Relaxed structures from a DFT study of these cases:
- tetraisopropoxohafnium adsorbed on a full inhibitor layer of aniline (bound by aniline → C6H6N* + ½ H2; 2.0 per nm²) on bare W(110)
- the reaction [C6H5N]H* + Hf(OiPr)4 → [C6H5N]Hf(OiPr)3* + iPrOH (Hf(OiPr)4 = tetraisopropoxohafnium) at a full inhibitor layer of aniline (bound by aniline → C6H6N* + ½ H2; 2.0 per nm²) on bare W(110)
- the reaction Hf(OiPr)4 → C12H27HfO4* + H* (by C-H scission; Hf(OiPr)4 = tetraisopropoxohafnium) at a full inhibitor layer of aniline (bound by aniline → C6H6N* + ½ H2; 2.0 per nm²) on bare W(110)
- tetraisopropoxohafnium adsorbed on a full inhibitor layer of aniline (bound by aniline → C6H6N* + ½ H2; 2.0 per nm²), less one molecule per cell, on bare W(110)
- the reaction Hf(OiPr)4 → Hf(OiPr)3* + OiPr* (Hf(OiPr)4 = tetraisopropoxohafnium) at a full inhibitor layer of aniline (bound by aniline → C6H6N* + ½ H2; 2.0 per nm²), less one molecule per cell, on bare W(110)

They can include metastable forms and reference structures, such as a clean host or a free molecule. Learned potentials proposed many of the starting structures, and made any amorphous part.

A slab (C30H46HfN3O4W84), relaxed in r2SCAN+rVV10 with the first 42 atoms held:
168
Lattice="12.9382 0 0 -5.9863 11.47 0 0 0 30" pbc="T T F"
W 3.862 0.273 6
W 11.586 0.819 6
W 6.373 1.365 6
W 1.159 1.912 6
W 8.883 2.458 6
W 3.669 3.004 6
W -1.545 3.55 6
W 6.179 4.096 6
W 0.965 4.643 6
W 8.69 5.189 6
W 3.476 5.735 6
W -1.738 6.281 6
W 5.986 6.827 6
W 0.772 7.374 6
W 8.497 7.92 6
W 3.283 8.466 6
W -1.931 9.012 6
W 5.793 9.558 6
W 0.579 10.104 6
W -4.635 10.651 6
W 3.09 11.197 6
W 0 0 8.235
W 7.724 0.546 8.235
W 2.51 1.092 8.235
W 10.235 1.639 8.235
W 5.021 2.185 8.235
W -0.193 2.731 8.235
W 7.531 3.277 8.235
W 2.317 3.823 8.235
W 10.042 4.37 8.235
W 4.828 4.916 8.235
W -0.386 5.462 8.235
W 7.338 6.008 8.235
W 2.124 6.554 8.235
W -3.09 7.101 8.235
W 4.635 7.647 8.235
W -0.579 8.193 8.235
W 7.145 8.739 8.235
W 1.931 9.285 8.235
W -3.283 9.832 8.235
W 4.441 10.378 8.235
W -0.772 10.924 8.235
W 3.468 5.731 10.449
W 8.486 7.946 10.443
W 3.87 0.278 10.504
W 11.586 0.833 10.473
W 6.375 1.343 10.482
W 1.176 1.91 10.472
W 8.856 2.453 10.479
W 3.688 3.012 10.469
W -1.568 3.546 10.474
W 6.175 4.058 10.474
W 0.954 4.638 10.473
W 8.688 5.204 10.455
W -1.711 6.272 10.454
W 5.977 6.826 10.453
W 0.769 7.37 10.469
W 3.284 8.476 10.471
W -1.949 8.997 10.481
W 5.793 9.591 10.47
W 0.577 10.108 10.486
W -4.637 10.657 10.457
W 3.095 11.213 10.495
W 2.523 1.099 12.598
W 7.507 3.26 12.574
W 4.858 4.974 12.645
W 7.363 5.961 12.616
W -3.098 7 12.6
W 4.708 7.696 12.613
W 7.16 8.724 12.581
W 1.963 9.284 12.597
W -0.781 10.921 12.61
W 0.007 0 12.722
W 10.167 1.644 12.713
W -0.169 2.74 12.714
W 2.31 3.83 12.716
W 10.092 4.363 12.702
W -0.407 5.462 12.653
W 2.175 6.537 12.687
W -0.52 8.181 12.673
W 4.477 10.371 12.676
W 7.69 0.493 12.826
W -3.292 9.859 12.79
W 5.001 2.213 12.888
N 10.062 3.102 14.434
N -0.594 6.909 14.4
C 4.1 6.362 14.545
C 8.605 7.137 14.49
C -1.888 7.464 14.607
C -4.498 8.617 14.575
C 11.083 2.164 14.692
C 4.168 3.874 14.746
C -3.012 6.567 14.74
C 10.589 0.796 14.806
C 0.457 1.407 14.755
N 4.881 2.682 14.847
C 1.995 5.144 14.836
C 4.865 5.137 14.813
C 2.657 6.425 14.834
H 4.652 7.29 14.818
H 1.327 9.406 14.817
C 5.594 11.193 14.762
C 0.029 0.051 14.923
C -0.452 2.553 14.856
C 2.699 3.876 14.87
H 7.749 6.539 14.852
C -2.052 8.891 14.865
H 1.489 1.584 15.046
H 9.213 2.913 14.974
H 7.478 8.942 14.997
C -3.361 9.43 14.983
H 0.101 7.153 15.101
O 1.536 11.414 15.135
H 0.983 5.112 15.224
H -2.869 5.596 15.198
H 3.659 9.482 15.222
H 5.332 10.221 15.164
H 3.904 0.62 15.318
H 9.663 0.642 15.346
H 5.844 5.181 15.265
H -1.23 9.445 15.291
H -5.297 10.824 15.413
H 2.265 3.099 15.489
H -0.212 3.364 15.539
H 2.294 7.204 15.496
H -3.508 10.308 15.591
C 1.637 10.076 15.662
Hf 6.369 1.547 15.782
H 7.958 4.982 15.913
O 7.657 2.996 16.073
C 3.043 9.706 16.092
O 4.325 0.405 16.175
C 7.879 4.239 16.716
H 3.008 8.806 16.711
H -0.301 10.197 16.68
H 3.496 10.5 16.684
H 2.359 0.478 16.771
H 10.024 3.92 16.843
C 0.689 9.779 16.817
H 0.601 8.692 16.918
H 3.384 2.737 17.18
H 5.758 4.449 17.168
C 3.339 0.57 17.253
C 9.196 4.236 17.48
C 6.725 4.644 17.631
O 6.436 1.155 17.722
H 9.078 1.221 17.725
H -2.58 9.935 17.741
H 9.411 5.242 17.848
H 6.784 5.714 17.847
H 1.079 10.173 17.754
C 3.43 1.932 17.914
C -2.455 10.902 18.231
H 9.142 3.562 18.336
H 4.358 2.024 18.474
H 2.585 2.049 18.598
H 6.765 4.111 18.581
H 2.704 11.212 18.627
C 8.663 0.833 18.657
H -1.457 10.957 18.663
C 7.24 1.338 18.864
H -3.188 10.982 19.036
H 7.304 2.413 19.076
H 9.304 1.159 19.48
H 0.543 11.061 19.926
C 6.599 0.671 20.075
H 5.594 1.058 20.25
H 7.196 0.853 20.971

A slab (C27H38HfN3O3W84), relaxed in r2SCAN+rVV10 with the first 42 atoms held:
156
Lattice="12.9382 0 0 -5.9863 11.47 0 0 0 30" pbc="T T F"
W 3.862 0.273 6
W 11.586 0.819 6
W 6.373 1.365 6
W 1.159 1.912 6
W 8.883 2.458 6
W 3.669 3.004 6
W -1.545 3.55 6
W 6.179 4.096 6
W 0.965 4.643 6
W 8.69 5.189 6
W 3.476 5.735 6
W -1.738 6.281 6
W 5.986 6.827 6
W 0.772 7.374 6
W 8.497 7.92 6
W 3.283 8.466 6
W -1.931 9.012 6
W 5.793 9.558 6
W 0.579 10.104 6
W -4.635 10.651 6
W 3.09 11.197 6
W 0 0 8.235
W 7.724 0.546 8.235
W 2.51 1.092 8.235
W 10.235 1.639 8.235
W 5.021 2.185 8.235
W -0.193 2.731 8.235
W 7.531 3.277 8.235
W 2.317 3.823 8.235
W 10.042 4.37 8.235
W 4.828 4.916 8.235
W -0.386 5.462 8.235
W 7.338 6.008 8.235
W 2.124 6.554 8.235
W -3.09 7.101 8.235
W 4.635 7.647 8.235
W -0.579 8.193 8.235
W 7.145 8.739 8.235
W 1.931 9.285 8.235
W -3.283 9.832 8.235
W 4.441 10.378 8.235
W -0.772 10.924 8.235
W 8.486 7.944 10.447
W 3.867 0.274 10.501
W 11.585 0.831 10.476
W 6.378 1.343 10.475
W 1.176 1.907 10.475
W 8.86 2.457 10.473
W 3.687 3.012 10.465
W -1.566 3.547 10.471
W 6.173 4.063 10.471
W 0.953 4.639 10.471
W 8.688 5.208 10.453
W 3.469 5.733 10.45
W -1.711 6.274 10.456
W 5.977 6.825 10.459
W 0.77 7.37 10.469
W 3.284 8.477 10.474
W -1.949 8.995 10.479
W 5.791 9.588 10.474
W 0.578 10.105 10.485
W -4.638 10.654 10.459
W 3.095 11.214 10.495
W 2.517 1.09 12.601
W 7.51 3.264 12.564
W 7.367 5.957 12.622
W -3.099 6.997 12.613
W 4.707 7.688 12.626
W 7.16 8.719 12.588
W 1.972 9.284 12.603
W -0.776 10.913 12.604
W 10.168 1.652 12.719
W -0.173 2.738 12.715
W 2.301 3.835 12.709
W 10.1 4.362 12.697
W 4.856 4.976 12.661
W -0.404 5.464 12.656
W 2.174 6.542 12.687
W -0.512 8.183 12.671
W 4.474 10.37 12.682
W -5.981 11.462 12.725
W 7.694 0.5 12.808
W 4.984 2.204 12.838
W -3.291 9.846 12.786
N 10.099 3.125 14.441
N -0.582 6.927 14.401
C 8.621 7.126 14.527
C 4.101 6.334 14.572
C -1.875 7.481 14.611
C -4.479 8.61 14.584
C 11.102 2.169 14.694
C 4.08 3.847 14.726
C 10.588 0.808 14.807
C 0.467 1.379 14.758
N 4.748 2.628 14.792
C 4.826 5.081 14.835
C 1.954 5.164 14.817
C 2.654 6.427 14.836
C -2.989 6.576 14.76
C 5.576 11.19 14.76
C 0.016 0.029 14.927
C -0.428 2.537 14.856
C 2.621 3.873 14.865
H 7.784 6.516 14.911
H 4.665 7.245 14.864
C -2.041 8.911 14.87
H 9.244 2.967 14.978
H 7.486 8.938 14.981
C -3.353 9.444 14.992
H 1.177 9.507 15.005
H 1.498 1.536 15.061
H 0.114 7.172 15.101
O 7.508 0.046 15.165
H 0.941 5.156 15.202
H -2.828 5.6 15.201
H 5.291 10.218 15.154
H 9.66 0.66 15.346
H 5.787 5.068 15.334
H -1.214 9.458 15.301
H 3.54 9.613 15.415
H -5.319 10.801 15.425
Hf 6.454 1.784 15.529
H 2.191 3.118 15.514
H -0.179 3.346 15.538
H 2.302 7.215 15.496
H -3.499 10.336 15.586
C 1.513 10.223 15.792
O 7.713 3.205 15.991
H 3.28 0.86 16.327
C 2.893 9.817 16.267
H -0.447 10.527 16.71
H 9.108 4.467 16.768
H 2.824 8.901 16.86
H 3.332 10.594 16.897
C 0.543 10.149 16.959
C 8.301 3.816 17.135
H 6.896 5.459 17.214
O 5.62 1.496 17.264
H 0.449 9.108 17.281
C 3.321 0.812 17.418
H 9.63 2.147 17.471
H 4.089 2.792 17.668
H -2.438 11.256 17.72
H 2.338 1.078 17.817
H 0.905 10.741 17.803
C 4.396 1.765 17.92
C 7.274 4.665 17.861
C 8.904 2.744 18.028
H 6.432 4.043 18.173
H 8.114 2.085 18.4
H 7.715 5.128 18.746
H 9.414 3.192 18.884
C 4.599 1.66 19.422
H 4.907 0.645 19.685
H 5.376 2.35 19.754
H 3.676 1.892 19.957

A slab (C30H46HfN3O4W84), relaxed in r2SCAN+rVV10 with the first 42 atoms held:
168
Lattice="12.9382 0 0 -5.9863 11.47 0 0 0 30" pbc="T T F"
W 3.862 0.273 6
W 11.586 0.819 6
W 6.373 1.365 6
W 1.159 1.912 6
W 8.883 2.458 6
W 3.669 3.004 6
W -1.545 3.55 6
W 6.179 4.096 6
W 0.965 4.643 6
W 8.69 5.189 6
W 3.476 5.735 6
W -1.738 6.281 6
W 5.986 6.827 6
W 0.772 7.374 6
W 8.497 7.92 6
W 3.283 8.466 6
W -1.931 9.012 6
W 5.793 9.558 6
W 0.579 10.104 6
W -4.635 10.651 6
W 3.09 11.197 6
W 0 0 8.235
W 7.724 0.546 8.235
W 2.51 1.092 8.235
W 10.235 1.639 8.235
W 5.021 2.185 8.235
W -0.193 2.731 8.235
W 7.531 3.277 8.235
W 2.317 3.823 8.235
W 10.042 4.37 8.235
W 4.828 4.916 8.235
W -0.386 5.462 8.235
W 7.338 6.008 8.235
W 2.124 6.554 8.235
W -3.09 7.101 8.235
W 4.635 7.647 8.235
W -0.579 8.193 8.235
W 7.145 8.739 8.235
W 1.931 9.285 8.235
W -3.283 9.832 8.235
W 4.441 10.378 8.235
W -0.772 10.924 8.235
W 8.69 5.204 10.445
W 5.978 6.815 10.449
W 8.485 7.947 10.433
W 3.856 0.264 10.512
W 11.582 0.836 10.468
W 6.372 1.332 10.501
W 1.165 1.905 10.471
W 8.858 2.465 10.466
W 3.686 3.008 10.461
W -1.568 3.548 10.477
W 6.179 4.07 10.457
W 0.95 4.636 10.465
W 3.47 5.728 10.452
W -1.709 6.272 10.45
W 0.782 7.383 10.478
W 3.289 8.463 10.469
W -1.939 9.016 10.501
W 5.785 9.583 10.464
W 0.571 10.103 10.503
W -4.639 10.654 10.463
W 3.082 11.206 10.496
W 2.508 1.072 12.606
W 7.485 3.271 12.592
W 7.363 5.947 12.597
W -3.094 7.015 12.574
W 4.733 7.618 12.627
W 7.162 8.725 12.57
W 4.507 10.399 12.638
W 7.645 0.577 12.737
W 10.147 1.651 12.712
W 4.955 2.227 12.725
W -0.19 2.726 12.722
W 2.29 3.814 12.694
W 10.08 4.368 12.712
W 4.855 4.956 12.692
W -0.418 5.467 12.659
W 2.156 6.526 12.685
W -0.495 8.174 12.659
W 1.999 9.29 12.728
W -0.774 10.904 12.737
W 6.956 11.45 12.724
W -3.272 9.852 12.835
H 3.79 8.939 13.609
N -0.656 6.944 14.402
C 8.544 7.085 14.426
N 10.099 3.124 14.453
C 4.096 6.269 14.599
C -1.97 7.464 14.598
C 8.334 8.556 14.569
C 11.108 2.157 14.664
H 7.702 6.433 14.747
C -3.069 6.531 14.691
O 0.351 11.417 14.654
C 10.569 0.803 14.782
C 0.446 1.333 14.772
C 2.565 3.836 14.839
C 4.024 3.797 14.754
C 1.915 5.139 14.757
C 2.64 6.39 14.822
H 0.115 9.399 14.849
C 5.527 11.165 14.77
C -0.424 2.513 14.861
N 4.653 2.536 14.893
C 4.785 5.006 14.869
H 4.678 7.155 14.92
H 7.34 8.848 14.949
C 2.131 9.83 14.9
C 6.922 11.463 14.936
H 9.277 2.961 15.034
C -2.197 8.865 14.955
C -3.505 9.37 15.049
H 1.482 1.467 15.076
H 0.902 5.146 15.146
H 10.016 5.555 15.137
H 0.015 7.15 15.14
H 3.957 1.866 15.214
H 5.205 10.215 15.195
H 5.767 4.963 15.309
C 0.738 10.153 15.324
H 2.811 10.592 15.279
H 9.677 0.717 15.392
H 2.445 8.895 15.376
H -5.379 10.748 15.424
H 2.107 3.108 15.501
H 2.297 7.127 15.543
H -1.439 9.408 15.488
H -0.179 3.307 15.563
H -3.666 10.257 15.647
Hf 6.645 1.907 15.775
O 7.301 3.71 16.169
H 7.316 5.73 16.414
O 8.24 1.131 16.715
H 9.626 4.605 16.834
C 0.416 10.13 16.8
C 7.475 4.824 17.018
H -0.624 10.404 16.984
H 3.617 0.828 17.076
H 10.526 2.446 17.196
H 0.566 9.105 17.156
O 5.525 1.537 17.339
H 3.611 3.368 17.277
H 1.05 10.796 17.368
H 10.802 0.742 17.576
C 8.89 4.897 17.583
H 5.43 4.885 17.718
C 4.224 1.362 17.837
C 10.289 1.651 17.902
H 9.113 5.918 17.902
C 8.788 1.414 17.991
C 3.557 2.699 18.134
C 6.439 4.826 18.129
H 8.314 2.331 18.37
H 2.506 2.553 18.397
H 9.006 4.237 18.443
H 6.517 3.908 18.715
H 2.91 10.825 18.654
H 6.598 5.681 18.79
H 10.682 1.935 18.881
H -1.268 11.003 18.908
C 8.488 0.309 18.997
H 4.058 3.182 18.975
C 4.266 0.505 19.096
H 7.415 0.201 19.154
H 3.258 0.35 19.49
H 4.86 1.016 19.858
H 8.948 0.552 19.958

A slab (C30H46HfN3O4W84), relaxed in r2SCAN+rVV10 with the first 42 atoms held:
168
Lattice="12.9382 0 0 -5.9863 11.47 0 0 0 30" pbc="T T F"
W 3.862 0.273 6
W 11.586 0.819 6
W 6.373 1.365 6
W 1.159 1.912 6
W 8.883 2.458 6
W 3.669 3.004 6
W -1.545 3.55 6
W 6.179 4.096 6
W 0.965 4.643 6
W 8.69 5.189 6
W 3.476 5.735 6
W -1.738 6.281 6
W 5.986 6.827 6
W 0.772 7.374 6
W 8.497 7.92 6
W 3.283 8.466 6
W -1.931 9.012 6
W 5.793 9.558 6
W 0.579 10.104 6
W -4.635 10.651 6
W 3.09 11.197 6
W 0 0 8.235
W 7.724 0.546 8.235
W 2.51 1.092 8.235
W 10.235 1.639 8.235
W 5.021 2.185 8.235
W -0.193 2.731 8.235
W 7.531 3.277 8.235
W 2.317 3.823 8.235
W 10.042 4.37 8.235
W 4.828 4.916 8.235
W -0.386 5.462 8.235
W 7.338 6.008 8.235
W 2.124 6.554 8.235
W -3.09 7.101 8.235
W 4.635 7.647 8.235
W -0.579 8.193 8.235
W 7.145 8.739 8.235
W 1.931 9.285 8.235
W -3.283 9.832 8.235
W 4.441 10.378 8.235
W -0.772 10.924 8.235
W 3.47 5.729 10.442
W 8.491 7.945 10.448
W 3.86 0.273 10.494
W 11.584 0.814 10.485
W 6.368 1.354 10.458
W 1.176 1.909 10.464
W 8.859 2.449 10.471
W 3.687 3.015 10.46
W -1.568 3.549 10.465
W 6.18 4.074 10.464
W 0.952 4.644 10.467
W 8.689 5.211 10.453
W -1.708 6.274 10.458
W 5.977 6.819 10.457
W 0.775 7.38 10.469
W 3.286 8.483 10.484
W -1.951 8.997 10.48
W 5.793 9.582 10.482
W 0.569 10.123 10.482
W -4.64 10.654 10.464
W 3.093 11.207 10.527
W 2.515 1.095 12.603
W 7.499 3.27 12.576
W -0.402 5.463 12.65
W 7.377 5.942 12.633
W -3.102 6.997 12.613
W 4.712 7.637 12.592
W 7.176 8.728 12.59
W -0.793 10.921 12.603
W 10.193 1.644 12.7
W -0.174 2.744 12.691
W 2.315 3.834 12.693
W 10.1 4.356 12.707
W 4.864 4.963 12.684
W 2.187 6.55 12.693
W -0.504 8.197 12.682
W 1.964 9.278 12.663
W -5.959 11.452 12.704
W 7.65 0.586 12.843
W 4.974 2.195 12.752
W -3.302 9.848 12.798
W 4.392 10.442 12.821
H 5.519 8.867 13.715
N 10.175 3.082 14.406
N -0.559 6.91 14.392
C 8.647 7.151 14.54
C 0.604 1.393 14.625
C 11.246 2.171 14.581
C 4.063 6.304 14.617
C -1.842 7.477 14.606
C -4.438 8.637 14.624
C 4.021 3.836 14.735
C 2.788 9.705 14.654
C 10.736 0.796 14.799
C -0.294 2.56 14.81
C 2.569 3.857 14.844
C 4.781 5.05 14.844
C 1.901 5.145 14.755
C 2.611 6.399 14.839
C -2.969 6.583 14.758
H 3.822 10.06 14.846
C 0.159 0.065 14.943
O 7.632 0.346 14.893
H 1.653 1.548 14.89
N 4.658 2.587 14.88
H 7.809 6.54 14.921
H 4.627 7.189 14.943
C -1.978 8.909 14.864
C -3.285 9.454 14.999
C 5.737 11.223 14.959
H 9.416 2.894 15.077
H 0.884 5.137 15.13
H 0.145 7.165 15.08
H 2.845 8.707 15.087
H 7.564 8.975 15.08
H -2.826 5.615 15.224
H 4.003 1.905 15.253
H -1.148 9.455 15.304
H 9.825 0.753 15.384
H 5.73 5.026 15.356
H -5.131 10.856 15.399
H 2.132 3.129 15.522
H 5.477 10.31 15.484
C 1.879 10.552 15.528
H -0.069 3.308 15.564
H 2.245 7.13 15.557
H 0.9 10.052 15.579
H -3.4 10.331 15.622
Hf 6.604 2.052 15.823
O 8.478 2.373 16.535
O 5.615 0.61 16.719
H 10.677 3.982 16.744
H 2.946 0.554 16.911
H 6.365 6.11 16.923
C 2.412 10.679 16.949
H 3.407 11.126 16.976
O 6.125 3.471 17.112
H 10.995 2.391 17.447
H 4.421 4.562 17.416
H 2.48 9.673 17.373
H 3.541 2.124 17.492
H -1.763 9.897 17.507
C 10.444 3.326 17.584
H 1.75 11.269 17.579
C 3.474 1.06 17.727
C 8.949 3.051 17.685
H 8.418 4.008 17.767
C 4.86 0.454 17.901
C 5.411 4.398 17.879
C 6.141 5.74 17.925
H -0.204 10.02 18.341
C -1.205 10.449 18.267
H 5.531 6.49 18.435
H 10.799 3.805 18.499
H 7.084 5.638 18.467
H 2.875 0.945 18.634
H 5.372 0.985 18.717
H 9.226 1.3 18.923
C 8.648 2.228 18.931
H 7.587 1.978 18.972
H -1.709 10.315 19.226
H 4.638 2.956 19.309
C 5.197 3.89 19.3
H 8.905 2.785 19.836
H 6.161 3.723 19.786
H 4.64 4.626 19.886

A slab (C24H40HfN2O4W84), relaxed in r2SCAN+rVV10 with the first 42 atoms held:
155
Lattice="12.9382 0 0 -5.9863 11.47 0 0 0 27.5" pbc="T T F"
W 3.862 0.273 6
W 11.586 0.819 6
W 6.373 1.365 6
W 1.159 1.912 6
W 8.883 2.458 6
W 3.669 3.004 6
W -1.545 3.55 6
W 6.179 4.096 6
W 0.965 4.643 6
W 8.69 5.189 6
W 3.476 5.735 6
W -1.738 6.281 6
W 5.986 6.827 6
W 0.772 7.374 6
W 8.497 7.92 6
W 3.283 8.466 6
W -1.931 9.012 6
W 5.793 9.558 6
W 0.579 10.104 6
W -4.635 10.651 6
W 3.09 11.197 6
W 0 0 8.235
W 7.724 0.546 8.235
W 2.51 1.092 8.235
W 10.235 1.639 8.235
W 5.021 2.185 8.235
W -0.193 2.731 8.235
W 7.531 3.277 8.235
W 2.317 3.823 8.235
W 10.042 4.37 8.235
W 4.828 4.916 8.235
W -0.386 5.462 8.235
W 7.338 6.008 8.235
W 2.124 6.554 8.235
W -3.09 7.101 8.235
W 4.635 7.647 8.235
W -0.579 8.193 8.235
W 7.145 8.739 8.235
W 1.931 9.285 8.235
W -3.283 9.832 8.235
W 4.441 10.378 8.235
W -0.772 10.924 8.235
W 8.866 2.48 10.437
W 0.941 4.63 10.447
W -4.646 10.671 10.438
W 3.862 0.281 10.487
W 11.584 0.829 10.475
W 6.366 1.328 10.456
W 1.169 1.907 10.499
W 3.681 3.005 10.508
W -1.572 3.548 10.47
W 6.186 4.08 10.45
W 8.708 5.222 10.472
W 3.469 5.725 10.474
W -1.738 6.299 10.484
W 5.97 6.817 10.482
W 0.777 7.377 10.46
W 8.494 7.926 10.468
W 3.295 8.473 10.475
W -1.917 9.003 10.483
W 5.794 9.572 10.498
W 0.571 10.076 10.473
W 3.095 11.206 10.476
W 7.502 3.259 12.518
W 7.704 0.533 12.587
W -0.42 5.423 12.587
W 7.376 6.001 12.614
W 2.127 6.563 12.593
W 7.153 8.71 12.602
W 1.981 9.279 12.603
W -3.295 9.874 12.572
W 2.549 1.055 12.726
W 10.175 1.661 12.682
W 5.02 2.158 12.666
W -0.187 2.721 12.738
W 2.244 3.918 12.713
W 10.086 4.394 12.688
W 4.672 7.634 12.668
W -0.529 8.132 12.747
W 4.463 10.383 12.714
W -0.736 10.871 12.748
W -5.957 11.451 12.744
W 4.958 4.896 12.768
W -3.125 7.135 12.8
N 3.771 1.785 14.394
N 10.022 3.109 14.438
C 2.734 5.392 14.568
C 4.109 6.001 14.575
C 11 2.119 14.69
C 3.831 3.179 14.664
C 10.492 0.751 14.783
C 2.599 3.934 14.823
H 0.106 5.383 14.822
C 5.493 11.134 14.754
C 0.372 1.335 14.873
C -0.532 2.478 14.882
H 9.158 2.913 14.938
C 5.113 3.784 14.931
H 8.062 6.164 14.907
H 4.165 7.067 14.88
O -0.616 8.066 14.88
O -0.711 10.839 14.92
H 6.962 0.512 14.96
C 5.236 5.193 15.002
O -3.235 7.364 15.002
C 6.886 11.451 14.975
H 4.194 1.149 15.068
H 1.988 5.984 15.097
H 7.185 8.451 15.128
Hf -2.26 9.299 15.067
H 1.557 9.46 15.074
H 5.176 10.156 15.13
H 1.39 1.52 15.196
H 5.954 3.152 15.201
H 9.574 0.595 15.343
H 6.123 5.651 15.413
H -5.373 10.722 15.399
H -0.303 3.305 15.544
H 1.877 3.583 15.557
H -1.485 5.646 15.586
C 8.536 6.843 15.649
C 0.465 11.254 15.629
C -0.414 5.789 15.708
C -0.094 7.249 15.93
H 0.993 7.405 15.935
C 1.437 10.129 15.934
C 7.546 7.925 16.024
H 2.418 10.543 16.175
H 9.614 5.197 16.544
H 6.672 7.495 16.52
H -0.059 5.197 16.557
H 5.441 1.389 16.704
H 8.008 8.654 16.686
O -3.074 10.086 16.669
C 8.908 5.974 16.838
H 1.111 9.533 16.786
C 6.072 0.521 16.902
H 3.07 1.206 17.144
H 8.009 5.492 17.232
H -1.724 7.424 17.342
C -0.669 7.693 17.272
H 1.382 0.742 17.406
H 6.975 0.87 17.41
H -0.581 8.771 17.425
H 9.343 6.569 17.645
H -0.45 11.326 17.583
C 2.394 0.67 17.812
C -3.186 10.68 17.938
H -0.139 7.195 18.086
H -5.18 9.989 18.413
H -2.2 10.634 18.429
H 2.412 1.161 18.788
C -4.167 9.916 18.816
H -3.893 8.861 18.878
H -4.172 10.33 19.826

A slab (C24H40HfN2O4W84), relaxed in r2SCAN+rVV10 with the first 42 atoms held:
155
Lattice="12.9382 0 0 -5.9863 11.47 0 0 0 27.5" pbc="T T F"
W 3.862 0.273 6
W 11.586 0.819 6
W 6.373 1.365 6
W 1.159 1.912 6
W 8.883 2.458 6
W 3.669 3.004 6
W -1.545 3.55 6
W 6.179 4.096 6
W 0.965 4.643 6
W 8.69 5.189 6
W 3.476 5.735 6
W -1.738 6.281 6
W 5.986 6.827 6
W 0.772 7.374 6
W 8.497 7.92 6
W 3.283 8.466 6
W -1.931 9.012 6
W 5.793 9.558 6
W 0.579 10.104 6
W -4.635 10.651 6
W 3.09 11.197 6
W 0 0 8.235
W 7.724 0.546 8.235
W 2.51 1.092 8.235
W 10.235 1.639 8.235
W 5.021 2.185 8.235
W -0.193 2.731 8.235
W 7.531 3.277 8.235
W 2.317 3.823 8.235
W 10.042 4.37 8.235
W 4.828 4.916 8.235
W -0.386 5.462 8.235
W 7.338 6.008 8.235
W 2.124 6.554 8.235
W -3.09 7.101 8.235
W 4.635 7.647 8.235
W -0.579 8.193 8.235
W 7.145 8.739 8.235
W 1.931 9.285 8.235
W -3.283 9.832 8.235
W 4.441 10.378 8.235
W -0.772 10.924 8.235
W 6.38 1.335 10.442
W 8.873 2.477 10.445
W 0.765 7.373 10.44
W 3.867 0.288 10.496
W 11.596 0.821 10.471
W 1.167 1.902 10.498
W 3.683 3.008 10.481
W -1.577 3.539 10.473
W 6.179 4.087 10.455
W 0.929 4.639 10.45
W 8.693 5.203 10.496
W 3.461 5.737 10.46
W -1.762 6.267 10.495
W 5.963 6.809 10.476
W 8.497 7.907 10.484
W 3.289 8.47 10.488
W -1.919 9.023 10.477
W 5.799 9.565 10.489
W 0.588 10.093 10.458
W -4.618 10.67 10.46
W 3.109 11.199 10.47
W 7.455 3.216 12.54
W 7.72 0.519 12.586
W 5.042 2.183 12.639
W -0.417 5.434 12.594
W -0.56 8.169 12.608
W 7.167 8.699 12.582
W 1.965 9.283 12.62
W -3.245 9.833 12.63
W 10.176 1.655 12.678
W -0.227 2.706 12.745
W 2.209 3.857 12.657
W 4.834 4.914 12.737
W 7.344 5.972 12.653
W 2.116 6.584 12.672
W -3.051 7.216 12.743
W 4.691 7.618 12.67
W 4.445 10.369 12.719
W -0.721 10.89 12.74
W -5.93 11.434 12.712
W 2.594 1.089 12.753
W 10.097 4.365 12.8
O 8.978 5.863 14.146
N 3.896 2.216 14.393
N 10.054 2.969 14.463
C 3.624 3.642 14.562
C 10.546 0.61 14.732
C 11.058 1.992 14.658
C 1.808 5.331 14.74
C 4.181 6.057 14.741
C 5.567 11.016 14.736
H 7.362 0.258 14.801
C 0.432 1.234 14.829
C 2.217 3.935 14.801
C 2.75 6.411 14.836
C -0.491 2.374 14.889
C 4.634 4.662 14.877
H 7.036 6.068 14.866
C 6.951 11.349 14.942
H 9.211 2.741 14.979
O -0.555 11.058 14.978
H 1.458 1.408 15.148
H 0.794 5.537 15.077
H 5.264 10.03 15.098
H 4.148 1.692 15.229
H 4.859 6.805 15.165
Hf -1.906 9.531 15.229
H 9.652 0.452 15.332
C 8.067 5.959 15.292
H -5.285 10.607 15.298
H 1.666 3.26 15.44
H 2.478 7.277 15.43
H 7.71 3.851 15.507
H 5.507 4.407 15.464
H 8.299 8.087 15.459
H -0.3 3.182 15.592
H 1.413 9.397 15.621
C 0.676 11.416 15.614
H 6.119 2.003 15.928
C 8.084 4.688 16.106
H -1.823 5.622 16.068
C 8.343 7.201 16.098
O -1.158 8.082 16.284
C 1.304 10.235 16.317
C 6.464 1.148 16.512
H 9.09 4.468 16.464
O -3.141 10.319 16.486
H -3.609 7.147 16.559
H -0.191 5.437 16.717
H 2.293 10.503 16.698
H 7.59 7.297 16.884
H 7.411 1.416 16.989
H 7.42 4.803 16.965
C -1.204 5.761 16.957
H 2.629 1.399 17.111
H 0.684 9.91 17.154
H 5.736 0.926 17.296
C -1.202 7.22 17.4
H -4.869 10.894 17.392
C -3.798 10.814 17.626
H -1.576 5.118 17.76
H 0.905 7.388 17.805
H -2.136 7.421 17.946
C 2.709 0.731 17.97
H 3.758 0.673 18.27
C -0.042 7.504 18.339
H -4.02 8.864 18.528
H -0.096 8.517 18.741
H 2.139 1.164 18.795
C -3.622 9.846 18.786
H -2.56 9.739 19.022
H -0.054 6.803 19.177
H -4.141 10.207 19.677
